Relaxed surfaces of FeCo6Ga3 (P21/m)

Miller indices refer to the conventional cell with roughly a = 7.0 Å, b = 4.0 Å, c = 8.6 Å, beta = 106.3°. A slab's termination, or an adsorbate's site, needn't be the most stable one. Unless it was free, the lattice is the bulk crystal's, which may come from another functional.

A (10-2) slab (24 Co, 4 Fe and 12 Ga atoms, net moment 48.5 μB), relaxed in r2SCAN:
40
Lattice="4.0374 0 0 0 14.1705 0 0 0 20.2704" pbc="T T F"
Ga 1.009 7.231 6.847
Ga 1.009 4.058 6.893
Ga 1.009 12.718 6.877
Co 3.028 5.635 7.057
Co 3.028 8.676 7.082
Fe 1.009 1.274 7.168
Co 3.028 2.666 7.21
Co 1.009 10.022 7.175
Co 3.028 11.333 7.181
Co 3.028 14.08 7.31
Co 1.009 5.627 8.957
Ga 3.028 7.136 9.015
Co 1.009 8.593 9.047
Co 1.009 2.728 9.116
Ga 3.028 4.197 9.106
Fe 3.028 9.934 9.121
Co 3.028 1.349 9.201
Co 1.009 11.306 9.164
Co 1.009 14.163 9.185
Ga 3.028 12.72 9.299
Ga 1.009 7.074 10.972
Co 1.009 4.275 11.069
Co 3.028 5.631 11.086
Co 3.028 8.488 11.107
Fe 1.009 9.86 11.149
Ga 1.009 1.426 11.164
Co 3.028 2.896 11.154
Co 3.028 11.201 11.223
Ga 1.009 12.658 11.255
Co 3.028 14.167 11.314
Co 1.009 5.714 12.961
Co 1.009 2.957 13.061
Fe 3.028 4.349 13.102
Co 1.009 8.462 13.089
Co 3.028 9.773 13.096
Co 1.009 11.118 13.189
Co 1.009 14.159 13.213
Ga 3.028 1.566 13.378
Ga 3.028 7.076 13.394
Ga 3.028 12.563 13.423

A (10-2) slab with N added as an adsorbate (48 Co, 8 Fe, 24 Ga and 1 N atoms, net moment 96.4 μB), relaxed in r2SCAN with the first 40 atoms held:
81
Lattice="8.0748 0 0 0 14.1705 0 0 0 20.2704" pbc="T T F"
Ga 1.009 4.058 5.643
Ga 5.047 4.058 5.643
Ga 1.009 7.231 5.597
Ga 5.047 7.231 5.597
Ga 1.009 12.718 5.627
Ga 5.047 12.718 5.627
Co 3.028 5.635 5.807
Co 7.065 5.635 5.807
Co 3.028 8.676 5.832
Co 7.065 8.676 5.832
Fe 1.009 1.274 5.918
Fe 5.047 1.274 5.918
Co 1.009 10.022 5.925
Co 5.047 10.022 5.925
Co 3.028 11.333 5.931
Co 7.065 11.333 5.931
Co 3.028 2.666 5.96
Co 7.065 2.666 5.96
Co 3.028 14.08 6.06
Co 7.065 14.08 6.06
Co 1.009 5.627 7.707
Co 5.047 5.627 7.707
Ga 3.028 7.136 7.765
Ga 7.065 7.136 7.765
Co 1.009 8.593 7.797
Co 5.047 8.593 7.797
Co 1.009 2.728 7.866
Co 5.047 2.728 7.866
Ga 3.028 4.197 7.856
Ga 7.065 4.197 7.856
Fe 3.028 9.934 7.871
Fe 7.065 9.934 7.871
Co 1.009 11.306 7.914
Co 5.047 11.306 7.914
Co 1.009 14.163 7.935
Co 5.047 14.163 7.935
Co 3.028 1.349 7.951
Co 7.065 1.349 7.951
Ga 3.028 12.72 8.049
Ga 7.065 12.72 8.049
Ga 1.007 7.062 9.719
Ga 5.051 7.073 9.715
Co 1.008 4.265 9.807
Co 5.045 4.264 9.815
Co 3.034 5.625 9.827
Co 7.058 5.621 9.827
Ga 1.011 1.429 9.907
Ga 5.041 1.431 9.91
Co 3.028 2.892 9.897
Co 7.062 2.885 9.893
Co 3.028 8.49 9.876
Co 7.075 8.504 9.898
Fe 1.018 9.87 9.863
Fe 5.046 9.87 9.914
Co 7.053 0.017 10.021
Co 3.023 11.209 9.991
Co 7.078 11.204 10.003
Ga 1.005 12.679 9.977
Ga 5.051 12.66 10.002
Co 3.037 14.168 10.076
Co 1.012 5.667 11.701
Co 5.034 5.702 11.707
Co 0.999 2.948 11.801
Co 5.053 2.943 11.809
Fe 3.03 4.325 11.844
Fe 7.059 4.321 11.842
Co 0.997 8.422 11.839
Co 5.043 8.452 11.832
Co 1.066 0.003 11.946
Co 3.054 9.793 11.901
Co 4.979 0.014 11.961
Co 7.031 9.789 11.951
Co 5.064 11.129 11.96
Co 0.991 11.21 11.959
Ga 7.069 1.547 12.118
Ga 3.021 1.607 12.143
Ga 7.068 7.011 12.068
Ga 3.006 7.058 12.096
Ga 7.047 12.687 12.111
Ga 3.035 12.56 12.172
N 0.583 9.771 12.882

A (10-2) slab with N added as an adsorbate (48 Co, 8 Fe, 24 Ga and 1 N atoms, net moment 96.2 μB), relaxed in r2SCAN with the first 40 atoms held:
81
Lattice="8.0748 0 0 0 14.1705 0 0 0 20.2704" pbc="T T F"
Ga 1.009 4.058 5.643
Ga 5.047 4.058 5.643
Ga 1.009 7.231 5.597
Ga 5.047 7.231 5.597
Ga 1.009 12.718 5.627
Ga 5.047 12.718 5.627
Co 3.028 5.635 5.807
Co 7.065 5.635 5.807
Co 3.028 8.676 5.832
Co 7.065 8.676 5.832
Fe 1.009 1.274 5.918
Fe 5.047 1.274 5.918
Co 1.009 10.022 5.925
Co 5.047 10.022 5.925
Co 3.028 11.333 5.931
Co 7.065 11.333 5.931
Co 3.028 2.666 5.96
Co 7.065 2.666 5.96
Co 3.028 14.08 6.06
Co 7.065 14.08 6.06
Co 1.009 5.627 7.707
Co 5.047 5.627 7.707
Ga 3.028 7.136 7.765
Ga 7.065 7.136 7.765
Co 1.009 8.593 7.797
Co 5.047 8.593 7.797
Co 1.009 2.728 7.866
Co 5.047 2.728 7.866
Ga 3.028 4.197 7.856
Ga 7.065 4.197 7.856
Fe 3.028 9.934 7.871
Fe 7.065 9.934 7.871
Co 1.009 11.306 7.914
Co 5.047 11.306 7.914
Co 1.009 14.163 7.935
Co 5.047 14.163 7.935
Co 3.028 1.349 7.951
Co 7.065 1.349 7.951
Ga 3.028 12.72 8.049
Ga 7.065 12.72 8.049
Ga 1.008 7.088 9.687
Ga 5.046 7.071 9.747
Co 1.008 4.268 9.768
Co 5.046 4.27 9.823
Ga 1.01 1.391 9.888
Ga 5.045 1.428 9.919
Co 3.01 2.888 9.936
Co 7.08 2.886 9.936
Co 3.014 5.632 9.886
Co 7.077 5.632 9.886
Co 3.032 8.499 9.856
Co 7.06 8.5 9.855
Fe 1.009 9.875 9.885
Fe 5.046 9.871 9.89
Co 3.026 11.208 9.969
Co 7.066 11.208 9.969
Ga 1.009 12.654 9.988
Ga 5.046 12.655 9.994
Co 7.053 14.153 10.038
Co 3.04 14.149 10.054
Co 5.044 5.651 11.736
Co 1.004 2.698 11.847
Co 5.047 2.995 11.812
Co 1.008 6.003 11.785
Co 1.008 8.491 11.837
Co 5.045 8.519 11.836
Co 3.034 9.808 11.849
Co 7.057 9.806 11.848
Fe 2.986 4.341 11.915
Fe 7.103 4.342 11.914
Co 1.005 11.126 11.921
Co 5.049 11.146 11.936
Co 1.026 14.128 11.948
Co 5.032 14.129 11.957
Ga 3.072 1.533 12.133
Ga 7.017 1.517 12.128
Ga 3.102 7.122 12.15
Ga 6.988 7.121 12.149
Ga 3.023 12.555 12.174
Ga 7.07 12.574 12.165
N 1.007 4.338 12.374

A (10-2) slab with O added as an adsorbate (48 Co, 8 Fe, 24 Ga and 1 O atoms, net moment 97.6 μB), relaxed in r2SCAN with the first 40 atoms held:
81
Lattice="8.0748 0 0 0 14.1705 0 0 0 20.2704" pbc="T T F"
Ga 1.009 4.058 5.643
Ga 5.047 4.058 5.643
Ga 1.009 7.231 5.597
Ga 5.047 7.231 5.597
Ga 1.009 12.718 5.627
Ga 5.047 12.718 5.627
Co 3.028 5.635 5.807
Co 7.065 5.635 5.807
Co 3.028 8.676 5.832
Co 7.065 8.676 5.832
Fe 1.009 1.274 5.918
Fe 5.047 1.274 5.918
Co 1.009 10.022 5.925
Co 5.047 10.022 5.925
Co 3.028 11.333 5.931
Co 7.065 11.333 5.931
Co 3.028 2.666 5.96
Co 7.065 2.666 5.96
Co 3.028 14.08 6.06
Co 7.065 14.08 6.06
Co 1.009 5.627 7.707
Co 5.047 5.627 7.707
Ga 3.028 7.136 7.765
Ga 7.065 7.136 7.765
Co 1.009 8.593 7.797
Co 5.047 8.593 7.797
Co 1.009 2.728 7.866
Co 5.047 2.728 7.866
Ga 3.028 4.197 7.856
Ga 7.065 4.197 7.856
Fe 3.028 9.934 7.871
Fe 7.065 9.934 7.871
Co 1.009 11.306 7.914
Co 5.047 11.306 7.914
Co 1.009 14.163 7.935
Co 5.047 14.163 7.935
Co 3.028 1.349 7.951
Co 7.065 1.349 7.951
Ga 3.028 12.72 8.049
Ga 7.065 12.72 8.049
Ga 1.011 7.067 9.745
Ga 5.048 7.076 9.719
Co 1.014 4.276 9.785
Co 5.067 4.277 9.822
Co 3.032 8.499 9.845
Co 7.066 8.501 9.842
Ga 1.014 1.433 9.925
Ga 5.048 1.419 9.906
Co 3.032 2.9 9.915
Co 7.07 2.893 9.917
Co 3.026 5.623 9.857
Co 7.075 5.622 9.873
Fe 1.012 9.866 9.894
Fe 5.047 9.869 9.892
Co 3.029 11.207 9.965
Co 7.068 11.21 9.964
Ga 1.011 12.659 10.005
Ga 5.05 12.654 9.997
Co 7.068 14.159 10.019
Co 3.032 14.154 10.08
Co 5.051 5.718 11.718
Co 5.066 2.944 11.804
Co 1.028 5.709 11.787
Co 1.012 8.464 11.818
Co 5.039 8.487 11.83
Co 3.024 9.783 11.839
Co 7.071 9.787 11.836
Co 1.015 2.936 11.87
Fe 3.088 4.335 11.873
Fe 7.022 4.33 11.947
Co 1.001 11.124 11.937
Co 5.061 11.125 11.934
Co 4.972 14.136 11.948
Co 1.073 14.169 11.953
Ga 7.044 1.473 12.081
Ga 3.044 1.591 12.126
Ga 3.038 7.093 12.115
Ga 7.051 7.129 12.085
Ga 7.072 12.599 12.142
Ga 3.025 12.524 12.179
O 0.552 4.355 12.989

A (10-2) slab with O added as an adsorbate (48 Co, 8 Fe, 24 Ga and 1 O atoms, net moment 97.3 μB), relaxed in r2SCAN with the first 40 atoms held:
81
Lattice="8.0748 0 0 0 14.1705 0 0 0 20.2704" pbc="T T F"
Ga 1.009 4.058 5.643
Ga 5.047 4.058 5.643
Ga 1.009 7.231 5.597
Ga 5.047 7.231 5.597
Ga 1.009 12.718 5.627
Ga 5.047 12.718 5.627
Co 3.028 5.635 5.807
Co 7.065 5.635 5.807
Co 3.028 8.676 5.832
Co 7.065 8.676 5.832
Fe 1.009 1.274 5.918
Fe 5.047 1.274 5.918
Co 1.009 10.022 5.925
Co 5.047 10.022 5.925
Co 3.028 11.333 5.931
Co 7.065 11.333 5.931
Co 3.028 2.666 5.96
Co 7.065 2.666 5.96
Co 3.028 14.08 6.06
Co 7.065 14.08 6.06
Co 1.009 5.627 7.707
Co 5.047 5.627 7.707
Ga 3.028 7.136 7.765
Ga 7.065 7.136 7.765
Co 1.009 8.593 7.797
Co 5.047 8.593 7.797
Co 1.009 2.728 7.866
Co 5.047 2.728 7.866
Ga 3.028 4.197 7.856
Ga 7.065 4.197 7.856
Fe 3.028 9.934 7.871
Fe 7.065 9.934 7.871
Co 1.009 11.306 7.914
Co 5.047 11.306 7.914
Co 1.009 14.163 7.935
Co 5.047 14.163 7.935
Co 3.028 1.349 7.951
Co 7.065 1.349 7.951
Ga 3.028 12.72 8.049
Ga 7.065 12.72 8.049
Ga 1.011 7.082 9.738
Ga 5.043 7.063 9.709
Co 1.01 4.27 9.809
Co 5.048 4.262 9.814
Co 3.028 5.624 9.826
Co 7.064 5.624 9.827
Ga 1.009 1.425 9.911
Ga 5.052 1.431 9.904
Co 3.03 2.886 9.893
Co 7.067 2.894 9.898
Co 3.028 8.508 9.89
Co 7.058 8.486 9.856
Fe 0.998 9.866 9.894
Fe 5.042 9.867 9.898
Co 3.035 0.019 10.02
Co 3.026 11.196 9.999
Co 7.059 11.208 9.974
Ga 1.014 12.654 10.005
Ga 5.044 12.673 9.994
Co 7.065 0.001 10.072
Co 1.005 5.686 11.705
Co 5.063 5.687 11.698
Co 5.036 2.938 11.808
Co 1.021 2.951 11.802
Fe 3.032 4.32 11.845
Fe 7.07 4.326 11.847
Co 5.034 8.442 11.809
Co 7.022 9.777 11.846
Co 5.136 0.031 11.942
Co 1.011 8.446 11.874
Co 3.093 9.778 11.944
Co 5.025 11.139 11.928
Co 0.944 14.16 11.946
Co 1.024 11.165 12.005
Ga 3.018 1.531 12.115
Ga 7.078 1.609 12.145
Ga 3.036 6.995 12.082
Ga 7.071 7.059 12.094
Ga 3.063 12.714 12.112
Ga 7.054 12.552 12.16
O 1.583 9.747 13.071

A (10-2) slab with O added as an adsorbate (48 Co, 8 Fe, 24 Ga and 1 O atoms, net moment 97.7 μB), relaxed in r2SCAN with the first 40 atoms held:
81
Lattice="8.0748 0 0 0 14.1705 0 0 0 20.2704" pbc="T T F"
Ga 1.009 4.058 5.643
Ga 5.047 4.058 5.643
Ga 1.009 7.231 5.597
Ga 5.047 7.231 5.597
Ga 1.009 12.718 5.627
Ga 5.047 12.718 5.627
Co 3.028 5.635 5.807
Co 7.065 5.635 5.807
Co 3.028 8.676 5.832
Co 7.065 8.676 5.832
Fe 1.009 1.274 5.918
Fe 5.047 1.274 5.918
Co 1.009 10.022 5.925
Co 5.047 10.022 5.925
Co 3.028 11.333 5.931
Co 7.065 11.333 5.931
Co 3.028 2.666 5.96
Co 7.065 2.666 5.96
Co 3.028 14.08 6.06
Co 7.065 14.08 6.06
Co 1.009 5.627 7.707
Co 5.047 5.627 7.707
Ga 3.028 7.136 7.765
Ga 7.065 7.136 7.765
Co 1.009 8.593 7.797
Co 5.047 8.593 7.797
Co 1.009 2.728 7.866
Co 5.047 2.728 7.866
Ga 3.028 4.197 7.856
Ga 7.065 4.197 7.856
Fe 3.028 9.934 7.871
Fe 7.065 9.934 7.871
Co 1.009 11.306 7.914
Co 5.047 11.306 7.914
Co 1.009 14.163 7.935
Co 5.047 14.163 7.935
Co 3.028 1.349 7.951
Co 7.065 1.349 7.951
Ga 3.028 12.72 8.049
Ga 7.065 12.72 8.049
Ga 1.009 7.087 9.676
Ga 5.047 7.063 9.749
Co 1.009 4.264 9.763
Co 5.047 4.274 9.849
Co 3.033 8.499 9.848
Co 7.06 8.499 9.848
Ga 1.009 1.399 9.89
Ga 5.047 1.435 9.919
Co 3.017 2.902 9.933
Co 7.076 2.902 9.933
Co 3.011 5.621 9.889
Co 7.083 5.621 9.889
Fe 1.009 9.869 9.89
Fe 5.047 9.87 9.887
Co 3.024 11.207 9.965
Co 7.07 11.207 9.965
Ga 5.047 12.649 9.99
Ga 1.009 12.662 10
Co 3.041 14.153 10.045
Co 7.052 14.153 10.045
Co 1.009 5.923 11.729
Co 1.009 2.774 11.833
Co 5.047 2.988 11.831
Co 5.047 5.653 11.752
Co 1.009 8.438 11.816
Co 5.047 8.522 11.831
Co 3.024 9.795 11.839
Co 7.069 9.795 11.839
Co 1.009 11.117 11.926
Co 5.047 11.137 11.937
Co 5.047 14.116 11.948
Fe 2.942 4.336 11.957
Fe 7.152 4.336 11.957
Co 1.009 14.151 11.963
Ga 3.088 1.517 12.107
Ga 7.006 1.517 12.107
Ga 3.104 7.122 12.127
Ga 6.99 7.122 12.127
Ga 3.019 12.557 12.162
Ga 7.074 12.557 12.162
O 1.009 4.372 12.799

A (10-2) slab (48 Co, 8 Fe and 24 Ga atoms, net moment 96.7 μB), relaxed in r2SCAN with the first 40 atoms held:
80
Lattice="8.0748 0 0 0 14.1705 0 0 0 20.2704" pbc="T T F"
Ga 1.009 4.058 5.643
Ga 5.047 4.058 5.643
Ga 1.009 7.231 5.597
Ga 5.047 7.231 5.597
Ga 1.009 12.718 5.627
Ga 5.047 12.718 5.627
Co 3.028 5.635 5.807
Co 7.065 5.635 5.807
Co 3.028 8.676 5.832
Co 7.065 8.676 5.832
Fe 1.009 1.274 5.918
Fe 5.047 1.274 5.918
Co 1.009 10.022 5.925
Co 5.047 10.022 5.925
Co 3.028 11.333 5.931
Co 7.065 11.333 5.931
Co 3.028 2.666 5.96
Co 7.065 2.666 5.96
Co 3.028 14.08 6.06
Co 7.065 14.08 6.06
Co 1.009 5.627 7.707
Co 5.047 5.627 7.707
Ga 3.028 7.136 7.765
Ga 7.065 7.136 7.765
Co 1.009 8.593 7.797
Co 5.047 8.593 7.797
Co 1.009 2.728 7.866
Co 5.047 2.728 7.866
Ga 3.028 4.197 7.856
Ga 7.065 4.197 7.856
Fe 3.028 9.934 7.871
Fe 7.065 9.934 7.871
Co 1.009 11.306 7.914
Co 5.047 11.306 7.914
Co 1.009 14.163 7.935
Co 5.047 14.163 7.935
Co 3.028 1.349 7.951
Co 7.065 1.349 7.951
Ga 3.028 12.72 8.049
Ga 7.065 12.72 8.049
Ga 1.01 7.076 9.717
Ga 5.046 7.074 9.716
Co 1.01 4.274 9.816
Co 5.046 4.274 9.817
Co 3.027 5.633 9.834
Co 7.066 5.634 9.835
Ga 1.007 1.428 9.915
Ga 5.048 1.429 9.914
Co 3.028 2.895 9.9
Co 7.065 2.901 9.905
Co 3.028 8.49 9.854
Co 7.066 8.488 9.855
Fe 1.009 9.861 9.899
Fe 5.047 9.862 9.897
Co 3.029 0.004 10.038
Co 3.028 11.203 9.972
Co 7.066 11.201 9.972
Ga 1.011 12.658 10.004
Ga 5.046 12.659 10.003
Co 7.066 14.165 10.088
Co 1.007 5.717 11.703
Co 5.05 5.716 11.703
Co 1.021 2.959 11.811
Co 5.035 2.958 11.812
Fe 3.028 4.352 11.85
Co 1.012 8.462 11.836
Co 5.046 8.462 11.832
Co 3.03 9.772 11.844
Co 7.068 9.774 11.846
Fe 7.066 4.349 11.852
Co 1.023 11.122 11.937
Co 5.037 11.121 11.935
Co 0.958 14.162 11.955
Co 5.104 14.163 11.955
Ga 3.027 1.543 12.115
Ga 7.067 1.608 12.14
Ga 3.029 7.074 12.131
Ga 7.065 7.077 12.134
Ga 3.032 12.605 12.145
Ga 7.067 12.533 12.18

A (10-2) slab (36 Co, 6 Fe and 18 Ga atoms, net moment 70.8 μB), relaxed in r2SCAN:
60
Lattice="4.0374 0 0 0 14.1705 0 0 0 24.3195" pbc="T T F"
Ga 1.009 4.119 6.911
Ga 1.009 7.241 6.904
Ga 1.009 12.685 6.867
Fe 1.009 1.304 7.103
Co 3.028 5.689 7.119
Co 3.028 2.715 7.16
Co 3.028 8.637 7.155
Co 1.009 9.962 7.21
Co 3.028 11.269 7.172
Co 3.028 14.091 7.22
Co 1.009 5.656 9.038
Co 3.028 1.345 9.099
Co 1.009 2.728 9.093
Ga 3.028 4.201 9.104
Ga 3.028 7.147 9.129
Co 1.009 8.573 9.143
Co 1.009 14.166 9.097
Fe 3.028 9.924 9.159
Co 1.009 11.287 9.157
Ga 3.028 12.699 9.208
Ga 1.009 1.38 11.119
Co 3.028 2.843 11.1
Co 1.009 4.238 11.054
Co 3.028 5.588 11.132
Ga 1.009 7.065 11.124
Co 3.028 14.151 11.143
Co 3.028 8.548 11.205
Fe 1.009 9.9 11.181
Co 3.028 11.233 11.227
Ga 1.009 12.7 11.182
Ga 3.028 1.415 13.137
Co 1.009 2.882 13.092
Fe 3.028 4.215 13.139
Co 1.009 5.567 13.115
Ga 3.028 7.05 13.196
Co 1.009 8.526 13.188
Co 1.009 11.271 13.22
Ga 3.028 12.735 13.201
Co 1.009 14.134 13.176
Co 3.028 9.877 13.266
Ga 1.009 1.415 15.112
Co 3.028 2.828 15.162
Fe 1.009 4.191 15.16
Co 3.028 5.542 15.177
Ga 1.009 6.968 15.191
Ga 1.009 9.914 15.216
Co 3.028 11.386 15.227
Co 1.009 12.769 15.221
Co 3.028 14.12 15.223
Co 3.028 8.459 15.282
Co 1.009 0.024 17.1
Co 1.009 2.846 17.147
Co 3.028 4.153 17.11
Co 1.009 5.478 17.164
Co 1.009 8.426 17.2
Co 1.009 11.4 17.159
Fe 3.028 12.81 17.216
Ga 3.028 6.874 17.415
Ga 3.028 9.996 17.408
Ga 3.028 1.43 17.453

A (10-2) slab (36 Co, 6 Fe and 18 Ga atoms, net moment 69.4 μB), relaxed in r2SCAN:
60
Lattice="4.0374 0 0 0 14.1705 0 0 0 24.3177" pbc="T T F"
Ga 3.028 4.288 6.894
Ga 3.028 12.781 6.929
Ga 3.028 9.81 6.966
Co 1.009 0.021 7.146
Fe 3.028 1.439 7.14
Co 1.009 5.718 7.123
Co 1.009 2.848 7.153
Co 1.009 8.424 7.187
Co 1.009 11.274 7.17
Co 3.028 7.026 7.261
Co 3.028 0.064 9.125
Fe 1.009 1.418 9.083
Co 3.028 2.76 9.131
Co 3.028 5.628 9.141
Co 3.028 8.542 9.137
Co 1.009 9.891 9.087
Co 3.028 11.261 9.085
Ga 1.009 12.744 9.118
Ga 1.009 4.22 9.151
Ga 1.009 7.058 9.16
Co 1.009 0.045 11.107
Co 3.028 1.389 11.146
Co 1.009 8.547 11.145
Fe 3.028 9.908 11.144
Co 1.009 11.251 11.123
Ga 3.028 12.715 11.131
Co 1.009 2.773 11.163
Ga 3.028 4.226 11.163
Co 1.009 5.648 11.196
Ga 3.028 7.091 11.172
Ga 1.009 12.703 13.145
Co 3.028 14.146 13.122
Ga 1.009 1.398 13.155
Co 3.028 2.851 13.154
Co 1.009 4.235 13.172
Co 3.028 5.578 13.211
Ga 1.009 7.079 13.186
Co 3.028 8.543 13.194
Fe 1.009 9.887 13.174
Co 3.028 11.248 13.173
Ga 3.028 1.404 15.167
Co 1.009 2.864 15.186
Fe 3.028 4.205 15.235
Co 1.009 5.56 15.192
Ga 3.028 7.05 15.2
Co 1.009 8.533 15.232
Co 3.028 9.903 15.231
Co 1.009 11.252 15.181
Ga 3.028 12.736 15.158
Co 1.009 14.167 15.177
Co 3.028 8.52 17.148
Co 3.028 11.371 17.131
Co 1.009 12.768 17.056
Co 3.028 2.775 17.165
Fe 1.009 4.185 17.177
Co 3.028 5.602 17.171
Co 3.028 14.077 17.195
Ga 1.009 1.336 17.424
Ga 1.009 7.013 17.389
Ga 1.009 9.984 17.352

A (010) slab (36 Co, 6 Fe and 18 Ga atoms, net moment 70 μB), relaxed in r2SCAN:
60
Lattice="6.975 0 0 -2.4117 8.2263 0 0 0 24.2335" pbc="T T F"
Ga 5.317 0.023 6.929
Ga 2.885 3.266 6.868
Ga 0.449 6.48 6.911
Co 2.922 0.773 7.131
Co 5.26 2.478 7.122
Co 0.521 4.032 7.118
Fe 5.161 4.918 7.11
Co 2.871 5.747 7.124
Co 0.591 1.632 7.18
Co -1.812 7.399 7.168
Co 1.682 7.422 9.032
Co 6.429 0.83 9.111
Ga 4.094 1.683 9.113
Co 1.69 2.462 9.101
Fe -0.614 3.288 9.072
Co 4.054 4.162 9.083
Ga 1.672 4.949 9.099
Co -0.717 5.716 9.087
Co 3.953 6.595 9.053
Ga -0.669 8.205 9.129
Co 2.879 0.837 11.119
Co 0.59 1.64 11.111
Co 5.281 2.494 11.12
Ga 2.893 3.292 11.119
Co 0.496 4.058 11.106
Fe 5.18 4.925 11.095
Co 2.902 5.773 11.112
Ga 0.493 6.563 11.095
Co -1.874 7.387 11.112
Ga 2.813 8.223 11.103
Ga 1.75 0.003 13.13
Co 6.438 0.84 13.121
Ga 4.071 1.663 13.138
Co 1.661 2.453 13.121
Fe -0.617 3.302 13.138
Co 4.068 4.168 13.128
Ga 1.67 4.934 13.115
Co -0.717 5.732 13.114
Co 3.973 6.586 13.122
Co 1.685 7.39 13.114
Ga 5.233 0.021 15.104
Co 5.281 2.51 15.146
Ga 2.891 3.277 15.134
Co 2.874 5.764 15.133
Ga 0.47 6.543 15.121
Co -1.866 7.396 15.122
Co 2.882 0.805 15.201
Co 0.61 1.631 15.181
Co 0.509 4.064 15.151
Fe 5.178 4.939 15.161
Co 6.375 0.827 17.066
Co 1.693 2.48 17.11
Fe -0.598 3.308 17.123
Co 4.042 4.194 17.115
Co -0.697 5.748 17.112
Co 3.972 6.594 17.053
Co 1.641 7.453 17.103
Ga 4.115 1.746 17.323
Ga -0.754 8.203 17.305
Ga 1.678 4.961 17.366

A (100) slab (48 Co, 8 Fe and 24 Ga atoms, net moment 96.5 μB), relaxed in r2SCAN with the first 28 atoms held:
80
Lattice="8.0748 0 0 0 8.5725 0 0 0 27.5331" pbc="T T F"
Co 1.009 2.875 11.705
Co 5.047 2.875 11.705
Co 3.028 7.167 11.793
Co 7.065 7.167 11.793
Ga 1.009 0.497 12.447
Ga 5.047 0.497 12.447
Co 3.028 4.815 12.392
Co 7.065 4.815 12.392
Co 1.009 6.682 13.045
Co 5.047 6.682 13.045
Ga 3.028 2.408 13.089
Ga 7.065 2.408 13.089
Co 3.028 0.002 13.763
Co 7.065 0.002 13.763
Ga 1.009 4.303 13.77
Ga 5.047 4.303 13.77
Co 1.009 1.96 14.47
Co 5.047 1.96 14.47
Ga 3.028 6.231 14.464
Ga 7.065 6.231 14.464
Ga 1.009 8.126 15.144
Ga 5.047 8.126 15.144
Co 3.028 3.853 15.188
Co 7.065 3.853 15.188
Ga 3.028 1.465 15.786
Ga 7.065 1.465 15.786
Co 1.009 5.72 15.841
Co 5.047 5.72 15.841
Ga 5.044 2.25 7.209
Co 7.059 6.829 7.329
Ga 7.035 4.279 7.75
Co 0.878 0.077 7.835
Ga 3.026 4.171 7.82
Co 5.224 8.507 7.859
Ga 1.093 6.143 8.31
Ga 4.942 6.108 8.289
Co 2.969 1.836 8.493
Co 7.129 1.916 8.479
Ga 3.056 8.038 8.968
Co 1.008 3.721 9.092
Co 5.031 3.775 9.184
Ga 7.082 8.158 9.295
Co 5.043 1.401 9.742
Co 1.011 1.407 9.773
Co 3.022 5.684 9.825
Co 7.062 5.727 9.815
Fe 7.068 3.351 10.432
Fe 3.017 3.311 10.454
Co 1.066 7.594 10.488
Co 5.014 7.596 10.487
Co 3.035 0.928 11.043
Co 7.056 1.009 11.127
Fe 1.004 5.223 11.065
Fe 5.046 5.238 11.095
Co 1.015 3.357 16.44
Co 5.039 3.375 16.466
Co 3.027 7.639 16.501
Co 7.069 7.671 16.539
Fe 7.057 5.327 17.13
Co 1.006 1.02 17.161
Co 5.055 1.033 17.156
Fe 3.035 5.298 17.154
Co 7.063 2.931 17.749
Co 3.03 2.906 17.772
Fe 1.009 7.193 17.781
Fe 5.051 7.191 17.784
Co 3.035 0.495 18.415
Co 1.002 4.784 18.378
Co 5.046 4.839 18.437
Co 7.066 0.575 18.491
Co 3.049 6.774 19.097
Co 7.04 6.841 19.098
Ga 0.898 2.437 19.207
Ga 5.153 2.461 19.223
Co 5.012 0.063 19.642
Co 1.071 0.046 19.679
Ga 7.052 4.479 19.73
Ga 3.027 4.363 19.807
Co 3.022 1.821 20.296
Ga 1.015 6.298 20.383

A (001) slab (24 Co, 4 Fe and 12 Ga atoms, net moment 46.3 μB), relaxed in r2SCAN:
40
Lattice="4.0374 0 0 0 6.975 0 0 0 30.6037" pbc="T T F"
Ga 1.009 4.14 7.182
Co 3.028 5.284 7.988
Co 1.009 1.902 8.079
Co 3.028 3.041 8.68
Ga 1.009 6.519 8.655
Co 3.028 0.745 9.432
Co 1.009 4.111 9.62
Fe 1.009 1.793 10.383
Ga 3.028 5.329 10.387
Co 3.028 2.906 11.122
Co 1.009 6.48 11.238
Fe 3.028 0.629 11.971
Ga 1.009 4.091 12.053
Co 1.009 1.704 12.81
Co 3.028 5.331 12.856
Ga 3.028 2.907 13.632
Co 1.009 6.396 13.667
Co 3.028 0.545 14.453
Co 1.009 4.101 14.48
Ga 1.009 1.743 15.297
Ga 3.028 5.232 15.307
Co 3.028 2.874 16.124
Co 1.009 6.43 16.15
Co 3.028 0.579 16.937
Ga 1.009 4.068 16.972
Co 1.009 1.644 17.748
Co 3.028 5.271 17.794
Ga 3.028 2.884 18.551
Fe 1.009 6.346 18.632
Co 3.028 0.495 19.365
Co 1.009 4.069 19.482
Ga 1.009 1.646 20.217
Fe 3.028 5.182 20.221
Co 3.028 2.864 20.983
Co 1.009 6.23 21.172
Ga 3.028 0.456 21.949
Co 1.009 3.934 21.924
Co 3.028 5.073 22.524
Co 1.009 1.691 22.615
Ga 3.028 2.835 23.421
